Relaxed structures from a DFT study of these cases:
- the reaction MoCl5 → MoCl4* + Cl* at a full inhibitor layer of (dimethylamino)trimethylsilane (bound by SiMe3(NMe2) + H* → SiC3H9* + C2H7N; 2.5 per nm²), less one molecule per cell, on amorphous HfO2 with 6.7 OH per nm²
- the reaction O-[C3H9Si]* + MoCl5 → O-MoCl4* + [C3H9Si]Cl at a full inhibitor layer of (dimethylamino)trimethylsilane (bound by SiMe3(NMe2) + H* → SiC3H9* + C2H7N; 2.5 per nm²), less one molecule per cell, on amorphous HfO2 with 6.7 OH per nm²
- MoCl5 adsorbed on a full inhibitor layer of (dimethylamino)trimethylsilane (bound by SiMe3(NMe2) + H* → SiC3H9* + C2H7N; 2.5 per nm²), less one molecule per cell, on amorphous HfO2 with 6.7 OH per nm²
- the reaction O-H* + MoCl5 → O-MoCl4* + HCl at a full inhibitor layer of (dimethylamino)trimethylsilane (bound by SiMe3(NMe2) + H* → SiC3H9* + C2H7N; 2.5 per nm²), less one molecule per cell, on amorphous HfO2 with 6.7 OH per nm²
- the reaction O-[C3H9Si]* + MoCl5 → O-MoCl4* + [C3H9Si]Cl at a full inhibitor layer of (dimethylamino)trimethylsilane (bound by SiMe3(NMe2) + H* → SiC3H9* + C2H7N; 2.5 per nm²) on amorphous HfO2 with 6.7 OH per nm²
- the reaction O-H* + MoCl5 → O-MoCl4* + HCl at a full inhibitor layer of (dimethylamino)trimethylsilane (bound by SiMe3(NMe2) + H* → SiC3H9* + C2H7N; 2.5 per nm²) on amorphous HfO2 with 6.7 OH per nm²
- MoCl5 adsorbed on a full inhibitor layer of (dimethylamino)trimethylsilane (bound by SiMe3(NMe2) + H* → SiC3H9* + C2H7N; 2.5 per nm²) on amorphous HfO2 with 6.7 OH per nm²
- the reaction MoCl5 → MoCl4* + Cl* at a full inhibitor layer of (dimethylamino)trimethylsilane (bound by SiMe3(NMe2) + H* → SiC3H9* + C2H7N; 2.5 per nm²) on amorphous HfO2 with 6.7 OH per nm²

They can include metastable forms and reference structures, such as a clean host or a free molecule. Learned potentials proposed many of the starting structures, and made any amorphous part.

A slab (C6Cl4H29Hf28MoO63Si2, net moment 1 μB), relaxed in r2SCAN+rVV10 with the first 49 atoms held:
133
Lattice="11.0452 0 0 -0.3012 10.8186 0 0 0 30" pbc="T T F"
H 3.936 6.808 6
O 4.147 7.473 6.655
H 0.503 1.544 7.021
H 2.618 3.776 7.005
O 1.034 0.885 7.479
O 1.971 3.436 7.627
H 6.892 8.544 7.691
O 1.544 9.102 7.87
O 9.528 8.735 8.066
Hf 3.057 7.979 8.209
H 4.377 10.627 8.22
O 2.018 6.307 8.3
O 4.565 9.685 8.312
O 6.901 8.257 8.61
Hf -0.088 9.996 8.559
O 10.165 4.413 8.75
Hf 2.333 1.742 8.914
O 4.261 1.958 8.916
Hf 1.026 4.792 8.981
H 6.879 6.044 8.958
O 9.872 0.572 9.287
O 6.962 5.309 9.578
O 7.571 2.533 9.751
Hf 8.725 8.243 9.782
O 1.72 0.124 9.932
Hf 5.617 9.168 10.042
O 1.548 3.061 10.13
Hf 8.717 4.309 10.109
O 3.958 7.954 10.117
Hf 5.618 2.347 10.356
O 9.403 6.454 10.389
O 10.53 9.066 10.431
O 5.564 0.263 10.567
Hf 8.797 1.012 10.78
O 7.66 9.826 10.836
O 0.983 5.385 10.872
O 5.046 4.194 10.951
O 6.887 7.56 10.973
O 9.74 2.813 11.216
Hf 6.206 5.764 11.69
O 1.466 8.172 11.661
Hf 0.733 10.249 11.7
Hf -0.152 6.857 11.828
Hf 0.517 3.438 11.92
O 7.726 4.499 11.956
O 4.279 2.079 12.061
O 6.846 1.814 12.203
Hf 3.387 7.977 12.179
O 5.192 9.052 12.168
O 9.987 0.18 12.228
O 1.012 1.498 12.335
O 4.197 6.122 12.359
O 2.802 10.173 12.535
Hf 5.17 0.291 12.63
O 10.275 5.05 12.588
Hf 4.036 3.959 12.818
O 9.392 8.111 12.8
Hf 7.379 8.713 12.756
O 2.07 4.002 13.145
O 6.771 6.882 13.486
O 6.709 10.463 13.521
Hf 7.466 3.142 13.611
O 5.791 4.283 13.657
O 0.47 9.899 13.709
O 0.365 6.884 13.915
Hf 10.783 1.081 13.954
O -0.083 3.176 14.184
O 3.005 8.109 14.246
O 8.842 1.743 14.28
O 4.443 0.089 14.511
Hf 10.207 5.162 14.569
Hf 10.165 8.591 14.741
Hf 2.24 10.074 14.748
O 8.25 4.736 14.816
O 3.848 2.8 14.854
O 7.905 8.742 14.9
H 5.75 4.963 15.004
O 1.53 1.253 15.062
Hf 1.837 3.352 15.107
O 3.213 5.216 15.117
Hf 7.931 0.153 15.211
O 6.555 1.827 15.168
O 9.639 10.504 15.227
Hf 7.426 6.725 15.379
Hf 1.907 6.807 15.376
O 9.448 6.839 15.637
O 0.745 5.061 15.782
Hf 4.76 1.464 15.938
O 5.831 5.44 15.909
O 0.979 8.629 15.853
O 5.934 10.354 16.562
O 3.052 10.805 16.659
Hf 4.139 4.847 16.937
H 10.681 2.201 16.997
O 6.595 7.722 17.12
O 2.476 3.477 17.158
O 2.868 6.55 17.216
O 5.062 2.956 17.42
H 2.821 0.004 17.46
H 10.262 3.853 17.519
Cl 8.69 0.041 17.729
H 6.092 7.076 17.653
C 10.74 2.92 17.821
H 3.064 7.154 17.944
H 5.839 2.943 17.99
Mo 6.246 9.607 18.143
Si 1.437 3.18 18.444
H 10.146 2.486 18.631
O 4.923 5.543 18.623
H 1.474 0.743 18.816
Cl 4.245 8.733 18.881
H 0.977 5.507 19.069
H 7.59 4.007 19.214
H 3.051 1.44 19.268
C 1.97 1.598 19.286
H 7.867 5.751 19.324
Cl 6.004 0.651 19.43
C 1.451 4.66 19.571
C 7.404 4.897 19.826
Cl 7.589 8.665 19.772
H 2.456 4.966 19.866
H 4.598 2.863 20.03
Si 5.573 5.176 20.098
H 1.663 1.593 20.335
H 0.886 4.448 20.482
C 4.798 3.618 20.79
H 7.93 4.748 20.772
H 5.687 7.468 21.127
H 3.855 3.836 21.297
C 5.23 6.507 21.354
H 4.152 6.659 21.45
H 5.464 3.164 21.528
H 5.599 6.179 22.331

A slab (C6H30Hf28O63Si2), relaxed in r2SCAN+rVV10 with the first 49 atoms held:
129
Lattice="11.0452 0 0 -0.3012 10.8186 0 0 0 30" pbc="T T F"
H 3.936 6.808 6
O 4.147 7.473 6.655
H 0.503 1.544 7.021
H 2.618 3.776 7.005
O 1.034 0.885 7.479
O 1.971 3.436 7.627
H 6.892 8.544 7.691
O 1.544 9.102 7.87
O 9.528 8.735 8.066
Hf 3.057 7.979 8.209
H 4.377 10.627 8.22
O 2.018 6.307 8.3
O 4.565 9.685 8.312
O 6.901 8.257 8.61
Hf -0.088 9.996 8.559
O 10.165 4.413 8.75
Hf 2.333 1.742 8.914
O 4.261 1.958 8.916
Hf 1.026 4.792 8.981
H 6.879 6.044 8.958
O 9.872 0.572 9.287
O 6.962 5.309 9.578
O 7.571 2.533 9.751
Hf 8.725 8.243 9.782
O 1.72 0.124 9.932
Hf 5.617 9.168 10.042
O 1.548 3.061 10.13
Hf 8.717 4.309 10.109
O 3.958 7.954 10.117
Hf 5.618 2.347 10.356
O 9.403 6.454 10.389
O 10.53 9.066 10.431
O 5.564 0.263 10.567
Hf 8.797 1.012 10.78
O 7.66 9.826 10.836
O 0.983 5.385 10.872
O 5.046 4.194 10.951
O 6.887 7.56 10.973
O 9.74 2.813 11.216
Hf 6.206 5.764 11.69
O 1.466 8.172 11.661
Hf 0.733 10.249 11.7
Hf -0.152 6.857 11.828
Hf 0.517 3.438 11.92
O 7.726 4.499 11.956
O 4.279 2.079 12.061
O 6.846 1.814 12.203
Hf 3.387 7.977 12.179
O 5.192 9.052 12.168
O 9.966 0.175 12.262
O 0.995 1.49 12.348
O 4.181 6.12 12.35
O 2.788 10.187 12.55
Hf 5.159 0.298 12.631
O 10.289 5.042 12.597
Hf 7.385 8.703 12.741
Hf 4.046 3.959 12.822
O 9.407 8.103 12.789
O 2.079 3.981 13.153
O 6.75 6.895 13.472
O 6.704 10.469 13.478
Hf 7.489 3.147 13.594
O 5.808 4.307 13.62
O 0.446 9.912 13.73
O 0.377 6.885 13.919
Hf 10.789 1.071 13.993
O -0.057 3.163 14.213
O 3.001 8.109 14.237
O 8.864 1.745 14.274
O 4.467 0.061 14.531
Hf 10.228 5.162 14.581
Hf 10.146 8.611 14.748
O 8.287 4.708 14.824
O 7.943 8.776 14.835
Hf 2.248 10.084 14.757
O 3.883 2.802 14.926
O 6.547 1.89 15.04
H 5.79 4.89 14.975
Hf 7.902 0.151 15.138
O 1.562 1.232 15.079
Hf 1.872 3.343 15.119
O 3.214 5.221 15.117
Hf 7.43 6.708 15.371
Hf 1.908 6.819 15.368
O 9.622 10.533 15.397
O 9.465 6.851 15.624
O 0.756 5.052 15.81
O 5.875 5.343 15.895
O 0.99 8.635 15.867
Hf 4.872 1.408 15.971
O 3.097 10.754 16.696
O 6.215 10.798 16.695
Hf 4.178 4.818 16.895
O 6.655 7.701 16.942
H 6.088 9.883 17.001
H 10.427 2.898 17.22
O 2.491 3.5 17.185
O 2.96 6.601 17.179
H 2.777 0.031 17.423
H 0.23 1.358 17.421
O 5.079 2.905 17.474
H 6.084 7.189 17.525
C -0.017 2.302 17.915
H 5.853 3.018 18.031
H 3.003 7.137 17.973
Si 1.499 3.23 18.495
H 0.47 5.472 18.533
O 4.891 5.472 18.634
H 10.389 2.071 18.772
H 4.498 8.49 19.136
C 1.003 4.855 19.259
H 2.69 1.213 19.363
H 7.366 7.207 19.471
H 1.876 5.414 19.603
C 2.456 2.214 19.734
H 3.404 2.702 19.971
Si 5.141 6.254 20.046
H 3.135 7.758 20.012
C 4.223 7.893 20.012
H 0.351 4.696 20.123
H 7.526 5.634 20.254
C 6.967 6.573 20.266
H 1.895 2.097 20.665
H 4.459 8.494 20.894
H 7.169 7.065 21.221
H 3.44 5.027 21.391
H 5.02 4.249 21.499
C 4.513 5.217 21.468
H 4.693 5.714 22.425

A slab (C6Cl5H30Hf28MoO63Si2, net moment 1 μB), relaxed in r2SCAN+rVV10 with the first 49 atoms held:
135
Lattice="11.0452 0 0 -0.3012 10.8186 0 0 0 30" pbc="T T F"
H 3.936 6.808 6
O 4.147 7.473 6.655
H 0.503 1.544 7.021
H 2.618 3.776 7.005
O 1.034 0.885 7.479
O 1.971 3.436 7.627
H 6.892 8.544 7.691
O 1.544 9.102 7.87
O 9.528 8.735 8.066
Hf 3.057 7.979 8.209
H 4.377 10.627 8.22
O 2.018 6.307 8.3
O 4.565 9.685 8.312
O 6.901 8.257 8.61
Hf -0.088 9.996 8.559
O 10.165 4.413 8.75
Hf 2.333 1.742 8.914
O 4.261 1.958 8.916
Hf 1.026 4.792 8.981
H 6.879 6.044 8.958
O 9.872 0.572 9.287
O 6.962 5.309 9.578
O 7.571 2.533 9.751
Hf 8.725 8.243 9.782
O 1.72 0.124 9.932
Hf 5.617 9.168 10.042
O 1.548 3.061 10.13
Hf 8.717 4.309 10.109
O 3.958 7.954 10.117
Hf 5.618 2.347 10.356
O 9.403 6.454 10.389
O 10.53 9.066 10.431
O 5.564 0.263 10.567
Hf 8.797 1.012 10.78
O 7.66 9.826 10.836
O 0.983 5.385 10.872
O 5.046 4.194 10.951
O 6.887 7.56 10.973
O 9.74 2.813 11.216
Hf 6.206 5.764 11.69
O 1.466 8.172 11.661
Hf 0.733 10.249 11.7
Hf -0.152 6.857 11.828
Hf 0.517 3.438 11.92
O 7.726 4.499 11.956
O 4.279 2.079 12.061
O 6.846 1.814 12.203
Hf 3.387 7.977 12.179
O 5.192 9.052 12.168
O 9.953 0.159 12.266
O 0.977 1.474 12.335
O 4.178 6.112 12.335
O 2.796 10.165 12.544
Hf 5.166 0.304 12.629
O 10.298 5.04 12.595
Hf 4.031 3.995 12.777
O 9.41 8.099 12.778
Hf 7.386 8.697 12.751
O 2.091 3.852 13.155
O 6.77 6.877 13.489
O 6.681 10.456 13.503
Hf 7.483 3.134 13.618
O 5.777 4.269 13.623
O 0.456 9.905 13.733
O 0.391 6.885 13.91
Hf 10.783 1.06 13.986
O -0.081 3.153 14.215
O 3.015 8.106 14.241
O 8.859 1.727 14.251
O 4.39 0.223 14.5
Hf 10.206 5.167 14.576
Hf 10.152 8.605 14.739
O 8.272 4.699 14.794
O 7.973 8.784 14.824
Hf 2.257 10.084 14.753
H 5.803 4.902 14.91
O 3.194 5.178 14.979
Hf 7.92 0.139 15.147
O 1.572 1.228 15.065
O 6.567 1.876 15.096
Hf 1.826 3.307 15.143
O 3.912 2.88 15.265
Hf 7.402 6.726 15.421
Hf 1.914 6.813 15.375
O 9.641 10.532 15.4
O 9.454 6.859 15.593
O 0.751 5.062 15.783
O 5.849 5.34 15.852
O 1.004 8.603 15.875
Hf 4.947 1.303 16.093
Hf 4.145 4.601 16.669
O 6.348 7.918 16.677
O 3.153 10.637 16.682
O 6.224 10.693 16.678
H 6.125 9.726 16.871
O 3.077 6.432 17.124
H 10.289 2.96 17.154
O 2.355 3.561 17.22
H 5.714 7.524 17.283
H 0.108 1.44 17.469
H 2.847 10.291 17.527
O 5.044 2.817 17.569
C 10.87 2.405 17.899
Cl 8.183 5.423 18.039
H 3.091 6.922 17.957
H 5.677 2.853 18.301
H 0.296 5.627 18.428
Si 1.31 3.369 18.498
O 5.079 5.407 18.575
H 10.188 2.213 18.733
C 0.812 5.026 19.18
H 2.643 1.476 19.351
Cl 3.465 8.691 19.391
H 1.695 5.576 19.519
Mo 6.421 5.462 19.629
H 0.151 8.788 19.552
H 0.648 10.483 19.609
C 2.248 2.399 19.785
H 0.142 4.908 20.036
Cl 7.076 3.273 20.086
Cl 7.081 7.61 20.07
H 3.099 2.974 20.164
C 0.532 9.576 20.205
H 1.619 2.134 20.638
Si 2.128 9.058 21
H -0.227 9.771 20.968
H 3.476 0.449 21.421
H 1.404 6.727 21.417
Cl 5.419 5.452 21.715
C 1.97 7.483 21.961
C 2.948 10.379 22.009
H 2.951 7.071 22.204
H 3.88 10.004 22.435
H 2.297 10.679 22.836
H 1.444 7.684 22.899

A slab (C3Cl4H21Hf28MoO63Si, net moment 1 μB), relaxed in r2SCAN+rVV10 with the first 49 atoms held:
121
Lattice="11.0452 0 0 -0.3012 10.8186 0 0 0 30" pbc="T T F"
H 3.936 6.808 6
O 4.147 7.473 6.655
H 0.503 1.544 7.021
H 2.618 3.776 7.005
O 1.034 0.885 7.479
O 1.971 3.436 7.627
H 6.892 8.544 7.691
O 1.544 9.102 7.87
O 9.528 8.735 8.066
Hf 3.057 7.979 8.209
H 4.377 10.627 8.22
O 2.018 6.307 8.3
O 4.565 9.685 8.312
O 6.901 8.257 8.61
Hf -0.088 9.996 8.559
O 10.165 4.413 8.75
Hf 2.333 1.742 8.914
O 4.261 1.958 8.916
Hf 1.026 4.792 8.981
H 6.879 6.044 8.958
O 9.872 0.572 9.287
O 6.962 5.309 9.578
O 7.571 2.533 9.751
Hf 8.725 8.243 9.782
O 1.72 0.124 9.932
Hf 5.617 9.168 10.042
O 1.548 3.061 10.13
Hf 8.717 4.309 10.109
O 3.958 7.954 10.117
Hf 5.618 2.347 10.356
O 9.403 6.454 10.389
O 10.53 9.066 10.431
O 5.564 0.263 10.567
Hf 8.797 1.012 10.78
O 7.66 9.826 10.836
O 0.983 5.385 10.872
O 5.046 4.194 10.951
O 6.887 7.56 10.973
O 9.74 2.813 11.216
Hf 6.206 5.764 11.69
O 1.466 8.172 11.661
Hf 0.733 10.249 11.7
Hf -0.152 6.857 11.828
Hf 0.517 3.438 11.92
O 7.726 4.499 11.956
O 4.279 2.079 12.061
O 6.846 1.814 12.203
Hf 3.387 7.977 12.179
O 5.192 9.052 12.168
O 9.953 0.159 12.267
O 0.978 1.475 12.337
O 4.177 6.112 12.335
O 2.793 10.168 12.545
Hf 5.168 0.304 12.63
O 10.298 5.041 12.598
Hf 7.387 8.699 12.746
Hf 4.033 3.994 12.783
O 9.412 8.095 12.774
O 2.091 3.858 13.158
O 6.762 6.883 13.494
O 6.687 10.461 13.492
Hf 7.483 3.136 13.616
O 5.779 4.274 13.63
O 0.453 9.903 13.731
O 0.391 6.885 13.916
Hf 10.782 1.061 13.986
O -0.08 3.155 14.217
O 3.013 8.1 14.241
O 8.86 1.73 14.252
O 4.41 0.169 14.509
Hf 10.206 5.166 14.58
Hf 10.15 8.604 14.735
Hf 2.253 10.077 14.749
O 8.273 4.698 14.807
O 7.976 8.79 14.804
H 5.816 4.895 14.942
O 3.195 5.178 14.992
Hf 7.922 0.139 15.139
O 1.569 1.226 15.067
O 6.559 1.873 15.075
Hf 1.823 3.307 15.145
O 3.91 2.872 15.246
Hf 7.401 6.729 15.421
Hf 1.914 6.813 15.38
O 9.642 10.531 15.399
O 9.448 6.858 15.598
O 0.751 5.064 15.787
O 5.862 5.331 15.882
O 1.004 8.605 15.874
Hf 4.946 1.298 16.078
Hf 4.145 4.582 16.676
O 6.453 7.934 16.73
O 3.121 10.656 16.689
O 6.222 10.693 16.664
H 6.141 9.723 16.855
O 3.085 6.426 17.137
H 10.264 3.075 17.178
O 2.356 3.545 17.222
H 0.028 1.511 17.428
H 2.571 10.617 17.476
O 5.04 2.789 17.553
H 6.178 7.646 17.606
C 10.834 2.472 17.894
H 3.089 6.862 17.992
Cl 8.186 5.569 18.196
H 5.665 2.824 18.294
Si 1.317 3.355 18.513
H 0.436 5.669 18.504
H 10.157 2.274 18.731
O 4.974 5.249 18.67
C 0.881 5.007 19.249
H 2.491 1.337 19.368
Mo 6.352 5.401 19.666
H 1.761 5.497 19.677
C 2.211 2.313 19.773
Cl 7.088 3.195 19.966
Cl 6.586 7.686 19.977
H 3.13 2.804 20.105
H 0.157 4.881 20.059
H 1.592 2.139 20.656
Cl 5.656 5.305 21.845
